Relaxed structures from a DFT study of interstitial O in amorphous In-Ga-Zn oxide (In:Ga:Zn = 2:3:1)

They can include metastable forms and reference structures, such as a clean host or a free molecule. Learned potentials proposed many of the starting structures, and made any amorphous part.

A periodic cell (Ga36In24O103Zn12), relaxed in r2SCAN:
175
Lattice="13.0351 0 0 0 13.0351 0 0 0 13.0351" pbc="T T T"
Ga 1.665 1.121 0.027
Ga 8.624 4.29 0.051
O 0.7 7.952 0.063
O 11.333 6.884 0.237
O 5.625 9.886 0.223
O 3.505 0.933 0.347
Ga 5.5 3.348 0.271
O 6.814 4.613 0.445
Ga 3.571 5.632 0.495
Ga 0.13 6.218 0.654
O 8.424 0.121 0.825
O 8.528 10.278 0.933
In 6.84 11.563 0.953
O 12.54 4.395 1.129
Ga 4.35 8.782 1.188
O 11.717 9.723 1.243
In 0.304 11.135 1.185
Zn 9.76 6.626 1.349
O 8.044 7.552 1.274
O 1.96 5.62 1.417
O 9.593 4.727 1.532
Ga 12.087 1.269 1.581
O 0.838 1.754 1.563
In 10.045 11.601 1.677
O 5.455 2.555 1.942
In 6.468 6.266 1.95
O 11.876 12.524 1.869
Ga 4.322 1.067 2.02
O 4.583 5.397 2.017
Zn 7.308 1.285 2.054
O 5.814 12.958 2.054
In 1.244 3.702 2.217
O 2.914 8.725 2.393
O 5.675 8.191 2.474
O 12.947 6.895 2.579
O 11.05 2.199 2.762
In 11.139 4.28 2.865
In 11.62 8.479 2.897
In 8.283 9.084 2.87
O 1.239 11.358 3.027
O 2.92 2.81 3.06
In 1.925 7.078 3.095
O 7.212 10.903 3.146
Zn 4.502 3.937 3.206
O 9.852 7.391 3.227
O 8.131 2.377 3.348
O 10.127 10.14 3.343
O 9.417 12.857 3.427
O 3.762 0.282 3.592
O 7.259 5.495 3.678
Ga 9.705 1.575 3.848
O 13.027 4.1 3.824
Zn 5.37 12.072 3.928
In 2.639 10.121 3.992
Ga 2.7 1.512 4.4
Zn 7.183 3.658 4.414
Zn 5.62 8.742 4.373
O 12.502 9.514 4.415
O 4.593 10.391 4.449
Ga 8.18 11.929 4.365
O 0.948 0.99 4.585
O 2.312 5.673 4.619
Ga 0.546 12.223 4.568
O 10.225 4.781 4.745
In 8.786 6.335 4.714
O 5.283 3.631 4.886
O 7.643 8.568 4.872
O 2.085 8.316 5.062
Ga 10.991 10.563 5.066
O 11.841 12.203 5.13
O 6.785 12.88 5.075
Ga 0.607 5.147 5.157
O 10.302 1.95 5.551
O 9.152 10.96 5.645
O 5.25 7.32 5.729
O 1.833 11.285 5.653
O 12.778 6.541 6.017
Zn 0.529 2.141 6.089
O 2.833 2.257 6.099
In 0.22 8.653 6.11
Ga 9.866 3.619 6.235
O 8.02 3.834 6.192
In 3.272 6.925 6.171
Ga 4.212 3.504 6.302
Ga 7.963 9.71 6.327
Zn 11.061 0.391 6.5
O 0.398 4.01 6.603
O 8.289 6.733 6.722
O 11.561 9.845 6.833
O 6.478 10.686 6.802
Ga 6.272 12.583 6.844
O 4.447 12.845 6.794
Ga 3.111 11.55 6.953
O 3.395 4.962 7.136
Ga 6.417 6.948 7.101
O 12.612 1.104 7.358
Ga 12.081 5.782 7.592
O 10.687 4.557 7.671
O 7.099 0.856 7.845
O 4.991 2.775 7.812
O 3.651 9.978 7.81
O 9.882 12.579 7.789
In 7.056 3.109 7.851
Ga 9.448 7.466 7.934
O 8.918 9.284 7.907
O 1.003 8.62 8.02
Zn 10.304 10.781 7.993
O 6.05 5.477 8.149
O 11.232 7.365 8.128
O 9.248 2.356 8.238
In 1.696 4.221 8.219
In 3.615 1.268 8.292
O 3.507 7.26 8.265
O 6.342 8.395 8.308
Ga 5.433 10.018 8.303
O 2.448 12.56 8.357
Ga 8.769 0.635 8.643
O 1.724 2.271 8.848
O 0.337 5.621 8.938
Ga 4.29 5.656 8.914
Ga 0.205 1.248 9.021
Ga 2.634 8.757 9.047
In 12.34 9.023 9.084
O 5.889 11.588 9.159
In 10.123 3.566 9.563
O 8.845 7.008 9.608
Zn 7.694 8.803 9.645
O 7.641 3.784 9.799
O 2.986 4.585 9.832
O 11.278 10.652 9.77
Ga 2.156 11.88 10.024
O 11.815 2.064 10.109
O 1.769 10.105 10.138
O 0.611 12.889 10.111
O 8.144 0.395 10.447
O 10.982 0.848 10.389
O 3.91 1.715 10.441
In 7.214 5.785 10.375
O 4.52 9.292 10.466
Ga 7 11.921 10.53
O 5.116 6.024 10.563
Ga 0.702 6.473 10.568
O 2.12 7.666 10.643
O 12.263 7.691 10.731
O 7.997 10.368 10.833
O 11.14 4.664 10.894
Zn 7.329 2.274 10.999
Ga 3 3.229 11.076
In 10.414 6.648 11.196
Zn 9.907 10.494 11.151
O 3.519 12.126 11.221
Ga 4.951 7.698 11.282
O 6.833 7.828 11.263
In 12.291 12.082 11.353
Ga 4.583 0.601 11.802
O 1.444 2.561 11.896
O 8.685 5.737 11.941
O 10.051 8.706 11.927
Ga 1.656 9.09 11.892
Ga 4.415 10.596 11.861
O 0.617 5.339 11.98
O 5.895 12.176 12.023
O 8.892 2.772 12.086
In 12.492 3.524 12.129
O 0 10.184 12.118
O 5.93 1.922 12.223
In 9.713 0.874 12.293
O 10.477 11.917 12.374
O 3.889 4.04 12.606
In 7.98 8.801 12.628
Ga 11.955 8.671 12.7
O 0.814 12.588 12.808
O 11.538 1.803 12.939
O 3.06 9.79 12.902
O 4.314 7.26 13.005

A periodic cell (Ga36In24O103Zn12), relaxed in HSE06:
175
Lattice="13.0351 0 0 0 13.0351 0 0 0 13.0351" pbc="T T T"
Ga 1.657 1.126 0.033
Ga 8.625 4.259 0.101
O 11.333 6.887 0.221
Ga 5.508 3.354 0.279
O 5.598 9.919 0.279
O 3.485 0.899 0.357
O 6.813 4.63 0.448
Ga 3.58 5.64 0.481
Ga 0.134 6.239 0.638
O 8.458 0.094 0.859
O 8.54 10.29 0.933
In 6.84 11.551 0.974
O 12.541 4.424 1.132
Ga 4.332 8.781 1.182
O 11.753 9.718 1.232
In 0.265 11.168 1.189
Zn 9.763 6.631 1.348
O 8.046 7.573 1.309
O 1.967 5.635 1.397
O 0.807 1.797 1.539
Ga 12.065 1.297 1.583
O 9.6 4.738 1.561
In 9.999 11.664 1.708
O 5.44 2.556 1.944
O 11.838 12.553 1.856
Ga 4.351 1.049 1.993
O 4.595 5.386 1.987
In 6.463 6.275 1.963
Zn 7.326 1.288 2.058
O 5.843 12.957 2.071
In 1.231 3.736 2.207
O 2.889 8.746 2.379
O 12.969 6.945 2.542
O 5.626 8.157 2.464
O 11.042 2.21 2.794
In 11.135 4.282 2.871
In 11.642 8.506 2.886
In 8.339 9.109 2.873
O 2.881 2.842 3.039
O 1.2 11.336 3.036
In 1.928 7.097 3.067
Zn 4.48 3.934 3.188
O 9.883 7.427 3.223
O 7.248 10.893 3.154
O 10.151 10.18 3.335
O 8.118 2.389 3.369
O 9.408 12.87 3.486
O 3.754 0.299 3.558
O 7.268 5.51 3.679
O 13.02 4.157 3.804
Ga 9.685 1.59 3.872
In 2.635 10.129 3.979
Zn 5.356 12.11 3.96
Ga 2.671 1.52 4.337
Zn 5.627 8.767 4.336
O 12.47 9.501 4.443
O 4.584 10.407 4.396
Ga 8.175 11.916 4.4
Zn 7.165 3.677 4.452
O 0.934 0.979 4.568
O 2.328 5.702 4.571
Ga 0.545 12.219 4.579
O 10.188 4.827 4.72
In 8.769 6.399 4.686
O 5.258 3.667 4.872
O 7.671 8.568 4.855
Ga 0.653 5.15 5.145
O 2.091 8.33 5.057
Ga 10.99 10.561 5.085
O 6.782 12.846 5.118
O 11.851 12.189 5.171
O 10.267 1.971 5.579
O 1.848 11.29 5.649
O 5.245 7.37 5.71
O 9.155 10.932 5.667
O 2.807 2.258 6.028
O 12.83 6.553 5.996
Zn 0.618 2.135 6.116
In 3.29 6.916 6.128
In 0.24 8.661 6.1
Ga 9.836 3.666 6.167
O 8.004 3.803 6.242
Ga 4.179 3.5 6.274
Ga 7.955 9.684 6.344
Zn 11.073 0.415 6.507
O 0.443 4.026 6.588
O 8.266 6.729 6.703
O 6.472 10.655 6.812
O 4.458 12.827 6.821
O 11.558 9.838 6.868
Ga 6.282 12.561 6.898
Ga 3.114 11.551 6.961
O 3.346 4.959 7.088
Ga 6.392 6.948 7.08
O 12.62 1.146 7.367
Ga 12.126 5.783 7.539
O 10.789 4.487 7.586
O 4.958 2.75 7.755
O 3.644 9.986 7.832
O 9.869 12.643 7.811
O 7.089 0.88 7.851
In 6.994 3.192 7.924
Ga 9.397 7.431 7.95
O 8.913 9.256 7.919
O 5.964 5.443 8.013
O 0.939 8.628 8.024
Zn 10.266 10.824 7.979
O 11.184 7.303 8.072
In 1.716 4.218 8.222
O 3.469 7.254 8.217
In 3.666 1.251 8.318
O 6.337 8.376 8.316
Ga 5.427 10.002 8.338
O 2.456 12.573 8.361
O 9.119 2.449 8.489
Ga 8.727 0.674 8.671
O 1.774 2.255 8.799
O 0.315 5.577 8.938
Ga 4.294 5.669 8.883
Ga 0.319 1.162 8.988
Ga 2.575 8.729 8.997
In 12.222 8.979 9.01
O 5.937 11.595 9.131
In 10.527 3.468 9.413
O 8.825 6.947 9.627
Zn 7.671 8.75 9.68
O 11.25 10.632 9.749
O 3.022 4.569 9.808
O 7.161 3.77 9.915
Ga 2.206 11.851 10.021
O 11.955 1.987 10.117
O 1.847 10.087 10.138
O 0.643 12.821 10.104
O 11.074 0.853 10.408
O 8.154 0.363 10.477
O 3.929 1.704 10.451
In 7.217 5.741 10.51
O 5.136 6.103 10.493
O 4.638 9.338 10.488
Ga 7.007 11.896 10.544
Ga 0.678 6.476 10.554
O 2.097 7.658 10.598
O 12.221 7.659 10.669
O 7.99 10.335 10.843
O 11.162 4.608 10.911
Zn 7.303 2.24 11.033
Ga 3.04 3.231 11.073
In 10.426 6.602 11.204
Zn 9.9 10.498 11.152
O 3.539 12.124 11.232
Ga 4.983 7.727 11.287
O 6.869 7.793 11.342
In 12.297 12.05 11.329
Ga 4.586 0.593 11.824
O 1.474 2.566 11.894
O 10.067 8.697 11.918
Ga 1.661 9.091 11.855
Ga 4.435 10.601 11.887
O 0.618 5.348 11.971
O 8.732 5.703 11.99
O 5.908 12.158 12.031
O 0.001 10.182 12.088
O 8.796 2.708 12.208
In 12.535 3.535 12.171
In 9.724 0.876 12.293
O 5.909 1.879 12.296
O 10.487 11.939 12.344
O 3.916 4.058 12.584
Ga 11.956 8.677 12.681
In 8.033 8.797 12.65
O 0.774 12.608 12.82
O 3.063 9.767 12.872
O 11.506 1.86 12.958
O 4.304 7.268 12.983
O 0.687 7.945 13.027

A periodic cell (Ga36In24O103Zn12, charge -1, net moment 1 μB), relaxed in r2SCAN:
175
Lattice="13.0351 0 0 0 13.0351 0 0 0 13.0351" pbc="T T T"
O 0.66 7.969 0.013
Ga 1.685 1.079 0.079
Ga 8.625 4.293 0.118
O 11.316 6.872 0.202
Ga 5.569 3.341 0.34
O 5.606 9.89 0.265
O 3.51 0.869 0.403
O 6.805 4.671 0.503
Ga 3.602 5.656 0.521
Ga 0.119 6.225 0.605
O 8.444 0.058 0.852
O 8.52 10.252 0.938
O 12.546 4.375 1.044
In 6.831 11.545 0.987
Ga 4.345 8.777 1.201
O 11.677 9.708 1.227
In 0.261 11.127 1.169
Zn 9.761 6.647 1.343
O 8.035 7.553 1.306
O 1.951 5.633 1.366
Ga 12.032 1.272 1.466
O 0.783 1.701 1.58
O 9.6 4.76 1.584
In 10.012 11.602 1.678
O 11.836 12.533 1.816
Ga 4.352 1.109 2.039
Zn 7.342 1.294 2.03
O 5.504 2.585 2.02
In 6.452 6.278 1.999
In 1.239 3.689 2.094
O 4.536 5.464 2.092
O 5.837 12.976 2.077
O 2.899 8.704 2.389
O 12.944 6.905 2.533
O 5.674 8.21 2.497
O 10.998 2.202 2.661
O 2.94 2.754 2.842
In 11.188 4.283 2.833
In 11.623 8.484 2.895
In 8.277 9.08 2.886
O 1.187 11.314 3.032
In 1.922 7.04 3.089
Zn 4.439 3.961 3.242
O 9.852 7.413 3.238
O 7.224 10.901 3.162
O 8.119 2.38 3.367
O 10.114 10.156 3.373
O 9.435 12.853 3.459
O 3.729 0.265 3.558
O 7.256 5.492 3.707
Ga 9.704 1.584 3.831
O 0.052 4.111 3.757
Zn 5.349 12.101 3.935
In 2.627 10.101 3.983
Ga 2.595 1.512 4.227
Zn 7.135 3.642 4.443
Zn 5.602 8.761 4.392
O 12.47 9.512 4.439
O 4.577 10.411 4.442
Ga 8.189 11.925 4.382
O 0.904 0.943 4.633
O 2.372 5.627 4.588
Ga 0.526 12.189 4.584
O 10.241 4.787 4.706
In 8.794 6.33 4.707
O 5.245 3.744 4.915
O 7.632 8.587 4.895
O 2.088 8.283 5.044
Ga 10.969 10.555 5.098
O 6.785 12.869 5.075
Ga 0.691 5.059 5.161
O 11.832 12.184 5.197
O 10.269 1.941 5.551
O 5.212 7.342 5.721
O 9.144 10.981 5.714
O 1.818 11.244 5.667
O 2.735 2.438 5.781
O 12.837 6.529 5.919
In 0.236 8.633 6.093
Ga 9.864 3.64 6.172
O 8.024 3.813 6.209
In 3.251 6.867 6.183
Zn 0.764 2.082 6.284
Ga 4.118 3.521 6.297
Ga 7.95 9.697 6.368
Zn 11.094 0.429 6.522
O 0.388 4.042 6.657
O 8.255 6.714 6.709
Ga 6.28 12.577 6.839
O 4.449 12.82 6.756
O 11.541 9.845 6.877
O 6.484 10.688 6.862
Ga 3.113 11.521 6.955
Ga 6.378 6.945 7.083
O 3.279 4.927 7.212
O 12.516 1.256 7.478
Ga 12.147 5.741 7.478
O 10.777 4.483 7.583
O 4.981 2.725 7.712
O 7.058 0.876 7.839
O 3.651 9.942 7.797
In 7.002 3.266 7.92
Ga 9.413 7.407 7.939
O 8.928 9.256 7.931
O 9.919 12.695 7.915
O 5.966 5.439 8.038
O 11.202 7.295 8.017
O 0.957 8.67 8.018
Zn 10.249 10.851 7.982
O 3.48 7.261 8.259
O 6.339 8.39 8.303
In 3.836 1.145 8.388
O 1.956 2.085 8.366
In 1.553 4.111 8.428
Ga 5.411 10.011 8.368
O 2.545 12.492 8.417
O 9.117 2.495 8.516
Ga 8.688 0.727 8.669
Ga 4.232 5.615 8.883
O 0.368 5.758 8.873
Ga 0.392 1.327 9.042
Ga 2.587 8.757 9.013
In 12.208 8.989 8.984
O 5.822 11.63 9.181
In 10.837 3.216 9.335
O 8.81 6.947 9.615
Zn 7.687 8.746 9.66
O 11.257 10.67 9.749
O 12.877 2.949 9.794
O 2.982 4.516 9.892
O 7.019 3.749 9.952
Ga 2.164 11.877 10.074
O 0.64 12.943 10.139
O 1.79 10.11 10.158
O 10.918 1.028 10.403
O 8.094 0.387 10.482
O 3.953 1.693 10.497
In 7.182 5.737 10.494
O 5.074 6.075 10.497
Ga 0.686 6.544 10.527
O 4.582 9.341 10.467
Ga 6.975 11.901 10.537
O 2.132 7.692 10.63
O 12.2 7.696 10.675
O 7.973 10.347 10.812
O 10.975 4.517 10.942
Zn 7.276 2.257 11.061
Zn 9.887 10.481 11.129
Ga 3.126 3.234 11.185
In 10.411 6.529 11.167
Ga 4.927 7.715 11.257
O 6.819 7.804 11.291
O 3.51 12.127 11.282
In 12.273 12.093 11.318
Ga 4.591 0.571 11.88
O 0.613 5.398 11.924
O 10.03 8.681 11.886
Ga 1.638 9.114 11.877
Ga 4.421 10.598 11.893
O 1.589 2.585 12.036
In 12.606 3.538 11.958
O 8.665 5.754 12.022
O 12.996 10.197 12.1
O 5.897 12.14 12.05
In 9.646 0.848 12.246
O 10.468 11.912 12.337
O 5.913 1.851 12.363
O 8.673 2.666 12.37
In 7.998 8.766 12.635
O 3.988 4.072 12.658
Ga 11.909 8.668 12.655
O 11.582 1.761 12.754
O 0.816 12.565 12.796
O 3.051 9.774 12.899
O 4.332 7.272 13

A periodic cell (Ga36In24O103Zn12, charge -1, net moment 1 μB), relaxed in HSE06:
175
Lattice="13.0351 0 0 0 13.0351 0 0 0 13.0351" pbc="T T T"
Ga 1.685 1.08 0.072
Ga 8.623 4.289 0.124
O 11.307 6.871 0.209
Ga 5.556 3.356 0.336
O 5.54 9.942 0.313
O 3.511 0.868 0.393
O 6.81 4.667 0.515
Ga 3.595 5.653 0.519
Ga 0.111 6.21 0.602
O 8.463 0.052 0.848
O 8.525 10.264 0.922
In 6.829 11.536 0.976
O 12.544 4.375 1.05
Ga 4.311 8.776 1.209
O 11.724 9.697 1.233
In 0.251 11.144 1.194
O 8.04 7.571 1.334
O 1.951 5.626 1.372
Zn 9.76 6.639 1.368
Ga 12.032 1.285 1.466
O 0.782 1.719 1.561
O 9.607 4.754 1.584
In 9.987 11.637 1.695
O 11.815 12.543 1.796
Ga 4.374 1.08 2.013
Zn 7.359 1.282 2.039
O 5.48 2.575 2.001
In 6.45 6.28 2.003
In 1.22 3.695 2.11
O 4.558 5.433 2.06
O 5.861 12.969 2.071
O 2.871 8.7 2.403
O 12.948 6.92 2.521
O 5.629 8.173 2.481
O 11.005 2.199 2.682
In 11.176 4.269 2.837
O 2.903 2.788 2.882
In 11.637 8.488 2.892
In 8.319 9.097 2.891
In 1.905 7.041 3.085
O 7.249 10.894 3.145
O 1.173 11.3 3.053
Zn 4.438 3.945 3.227
O 9.871 7.429 3.252
O 10.135 10.175 3.349
O 8.12 2.378 3.376
O 3.739 0.279 3.535
O 9.417 12.866 3.469
O 7.274 5.506 3.7
Ga 9.704 1.59 3.845
O 0.03 4.146 3.752
Zn 5.339 12.098 3.933
In 2.615 10.091 3.999
Ga 2.619 1.518 4.234
Zn 5.606 8.754 4.363
O 4.568 10.399 4.388
Ga 8.181 11.919 4.382
Zn 7.143 3.659 4.453
O 12.452 9.48 4.456
O 0.928 0.947 4.623
O 2.345 5.656 4.591
Ga 0.541 12.199 4.6
O 10.222 4.792 4.702
In 8.798 6.345 4.702
O 5.245 3.756 4.904
O 7.639 8.591 4.874
O 2.073 8.289 5.065
Ga 10.978 10.555 5.096
O 6.775 12.844 5.079
Ga 0.678 5.064 5.167
O 11.846 12.176 5.197
O 10.275 1.951 5.558
O 5.207 7.36 5.728
O 9.146 10.959 5.686
O 1.841 11.263 5.668
O 2.795 2.367 5.829
O 12.828 6.515 5.947
In 0.219 8.612 6.101
Ga 9.86 3.646 6.169
O 8.024 3.812 6.227
In 3.257 6.871 6.17
Zn 0.792 2.066 6.287
Ga 4.142 3.52 6.296
Ga 7.951 9.693 6.355
Zn 11.108 0.434 6.533
O 0.427 4.015 6.641
O 8.249 6.733 6.697
O 6.478 10.674 6.838
Ga 6.28 12.567 6.847
O 4.453 12.812 6.789
O 11.533 9.833 6.873
Ga 3.103 11.534 6.98
Ga 6.372 6.952 7.084
O 3.29 4.931 7.188
O 12.585 1.184 7.465
Ga 12.13 5.746 7.501
O 10.793 4.464 7.579
O 5 2.728 7.713
O 7.064 0.871 7.823
O 3.645 9.956 7.817
In 7.011 3.263 7.931
Ga 9.387 7.418 7.948
O 8.915 9.257 7.922
O 9.899 12.688 7.886
O 5.952 5.446 8.023
O 11.175 7.29 8.018
O 0.928 8.679 8.021
Zn 10.256 10.852 7.979
O 3.455 7.261 8.242
O 6.331 8.39 8.313
Ga 5.414 10.013 8.348
In 3.821 1.174 8.372
O 1.956 2.119 8.432
In 1.588 4.136 8.395
O 2.541 12.52 8.428
O 9.113 2.491 8.519
Ga 8.685 0.722 8.654
Ga 4.242 5.639 8.881
O 0.358 5.728 8.879
Ga 2.562 8.755 9.003
In 12.183 8.968 8.982
Ga 0.388 1.332 9.057
O 5.869 11.606 9.165
In 10.805 3.239 9.351
O 8.8 6.953 9.625
Zn 7.668 8.752 9.678
O 11.26 10.648 9.743
O 12.816 2.917 9.813
O 7.056 3.77 9.949
O 3.003 4.523 9.873
Ga 2.173 11.885 10.077
O 1.811 10.119 10.157
O 0.632 12.936 10.152
O 10.877 1.063 10.388
O 8.1 0.384 10.468
O 3.966 1.692 10.483
In 7.191 5.746 10.509
O 5.104 6.109 10.482
Ga 0.665 6.532 10.531
O 4.596 9.345 10.508
Ga 6.985 11.895 10.542
O 2.093 7.694 10.604
O 12.177 7.669 10.657
O 7.985 10.345 10.821
O 10.967 4.526 10.948
Zn 7.288 2.263 11.062
Zn 9.893 10.491 11.133
Ga 3.127 3.229 11.163
In 10.41 6.525 11.187
Ga 4.951 7.728 11.285
O 6.838 7.813 11.338
In 12.306 12.043 11.327
O 3.517 12.131 11.288
Ga 4.601 0.578 11.869
O 0.596 5.378 11.92
O 10.053 8.685 11.894
Ga 1.63 9.103 11.863
Ga 4.391 10.596 11.917
O 1.593 2.569 12.008
In 12.6 3.525 11.955
O 8.666 5.754 12.031
O 5.911 12.154 12.045
O 13.001 10.175 12.096
In 9.667 0.859 12.252
O 5.903 1.878 12.346
O 10.493 11.935 12.307
O 8.677 2.661 12.383
O 3.985 4.083 12.634
In 8.056 8.749 12.647
Ga 11.92 8.657 12.666
O 11.573 1.78 12.771
O 0.817 12.557 12.818
O 3.016 9.764 12.902
O 4.303 7.276 12.998
O 0.652 7.934 13.01

A periodic cell (Ga36In24O103Zn12, charge -2), relaxed in r2SCAN:
175
Lattice="13.0351 0 0 0 13.0351 0 0 0 13.0351" pbc="T T T"
O 0.66 7.927 0.026
Ga 1.685 1.055 0.101
Ga 8.567 4.324 0.155
O 11.29 6.867 0.232
O 5.606 9.871 0.265
O 3.506 0.849 0.442
Ga 5.54 3.372 0.371
O 6.748 4.726 0.542
Ga 3.573 5.667 0.548
Ga 0.098 6.194 0.626
O 8.485 0.011 0.776
O 8.515 10.24 0.951
In 6.832 11.542 0.99
O 12.519 4.359 1.056
Ga 4.331 8.787 1.218
O 11.696 9.686 1.234
In 0.275 11.101 1.211
O 8.023 7.565 1.33
Ga 12.015 1.26 1.437
O 1.92 5.621 1.386
Zn 9.744 6.659 1.401
O 0.772 1.676 1.587
O 9.578 4.778 1.608
In 9.996 11.614 1.654
O 11.833 12.513 1.782
Zn 7.457 1.315 1.877
Ga 4.409 1.111 2.048
In 6.414 6.313 2.027
O 5.463 2.641 2.052
In 1.204 3.665 2.107
O 4.479 5.528 2.142
O 5.905 13.022 2.074
O 2.882 8.707 2.408
O 5.653 8.243 2.529
O 10.99 2.189 2.633
O 12.932 6.895 2.556
O 2.903 2.786 2.891
In 11.162 4.26 2.863
In 11.595 8.462 2.909
In 8.269 9.082 2.934
In 1.914 7.032 3.108
O 1.215 11.322 3.052
O 7.219 10.926 3.172
O 8.114 2.374 3.303
Zn 4.392 4.001 3.262
O 9.822 7.391 3.309
O 10.127 10.143 3.348
O 9.429 12.856 3.426
O 3.784 0.285 3.575
O 7.227 5.486 3.702
Ga 9.696 1.589 3.809
O 0.036 4.11 3.771
In 2.644 10.1 4.011
Zn 5.396 12.129 3.981
Ga 2.634 1.518 4.248
Zn 7.1 3.605 4.381
Zn 5.595 8.778 4.437
O 12.483 9.492 4.43
Ga 8.203 11.944 4.389
O 4.586 10.441 4.488
O 0.931 0.957 4.612
O 2.364 5.627 4.617
Ga 0.551 12.207 4.597
In 8.803 6.181 4.748
O 10.253 4.689 4.755
O 5.223 3.731 4.917
O 7.572 8.642 4.926
O 2.098 8.287 5.069
Ga 10.99 10.554 5.08
O 6.829 12.899 5.129
Ga 0.678 5.049 5.175
O 11.848 12.184 5.157
O 10.285 1.916 5.507
O 9.169 10.954 5.666
O 1.858 11.278 5.676
O 5.206 7.325 5.752
O 2.781 2.366 5.85
O 12.858 6.53 5.94
O 7.966 3.891 6.133
In 0.238 8.641 6.108
In 3.244 6.861 6.214
Zn 0.772 2.068 6.273
Ga 4.136 3.507 6.326
Ga 9.8 3.529 6.308
Ga 7.969 9.723 6.386
Zn 11.068 0.412 6.507
O 0.427 4.01 6.66
O 8.266 6.754 6.706
O 4.526 12.833 6.825
O 11.576 9.869 6.867
O 6.547 10.755 6.922
Ga 6.386 12.651 6.926
Ga 3.163 11.543 6.961
Ga 6.392 6.957 7.104
O 3.313 4.922 7.244
O 12.567 1.161 7.432
Ga 12.147 5.785 7.503
O 10.786 4.566 7.597
O 5.015 2.725 7.74
O 3.667 9.948 7.795
O 9.827 12.653 7.788
In 7.072 3.136 7.872
Ga 9.436 7.431 7.936
O 8.953 9.274 7.943
O 7.198 0.889 7.968
O 11.228 7.352 8.019
O 0.986 8.672 8.028
Zn 10.292 10.869 7.982
O 9.233 2.578 8.078
O 6.023 5.497 8.156
O 3.489 7.262 8.291
O 6.35 8.424 8.299
Ga 5.431 10.044 8.346
In 3.836 1.156 8.408
O 1.96 2.09 8.434
O 2.536 12.5 8.41
In 1.537 4.105 8.454
Ga 8.968 0.832 8.842
Ga 4.234 5.619 8.919
O 0.382 5.778 8.883
Ga 0.358 1.341 9.029
Ga 2.615 8.769 9.046
In 12.251 8.996 9.014
O 5.745 11.621 9.246
In 10.754 3.276 9.352
O 8.823 6.959 9.605
Zn 7.697 8.764 9.661
O 12.835 2.955 9.772
O 11.28 10.663 9.76
O 7.25 3.679 9.905
O 2.971 4.518 9.915
O 10.354 1.325 10.138
Ga 2.144 11.889 10.063
O 0.593 12.948 10.137
O 1.771 10.119 10.168
In 7.177 5.708 10.382
O 3.957 1.699 10.516
O 4.52 9.301 10.498
O 7.978 0.407 10.552
O 5.068 6.03 10.559
Ga 0.671 6.534 10.557
O 2.112 7.691 10.648
Ga 6.941 11.921 10.553
O 12.186 7.687 10.702
O 7.954 10.363 10.821
O 10.961 4.545 10.975
Zn 7.245 2.243 11.126
Zn 9.869 10.49 11.114
Ga 3.107 3.23 11.204
In 10.37 6.538 11.197
Ga 4.945 7.694 11.287
O 6.825 7.804 11.27
O 3.472 12.131 11.291
In 12.335 12.006 11.361
Ga 4.564 0.566 11.902
In 12.586 3.506 11.943
O 0.602 5.367 11.936
O 10.017 8.689 11.896
Ga 1.645 9.091 11.902
Ga 4.403 10.598 11.896
O 1.579 2.551 12.039
O 8.608 5.726 11.989
In 9.676 0.915 12.121
O 13.015 10.147 12.124
O 5.844 12.126 12.081
O 10.489 11.955 12.248
O 5.855 1.874 12.401
O 8.533 2.617 12.607
In 7.975 8.764 12.645
O 11.609 1.725 12.726
O 3.948 4.081 12.689
Ga 11.908 8.639 12.671
O 0.859 12.513 12.816
O 3.038 9.785 12.93
O 4.317 7.276 13.025
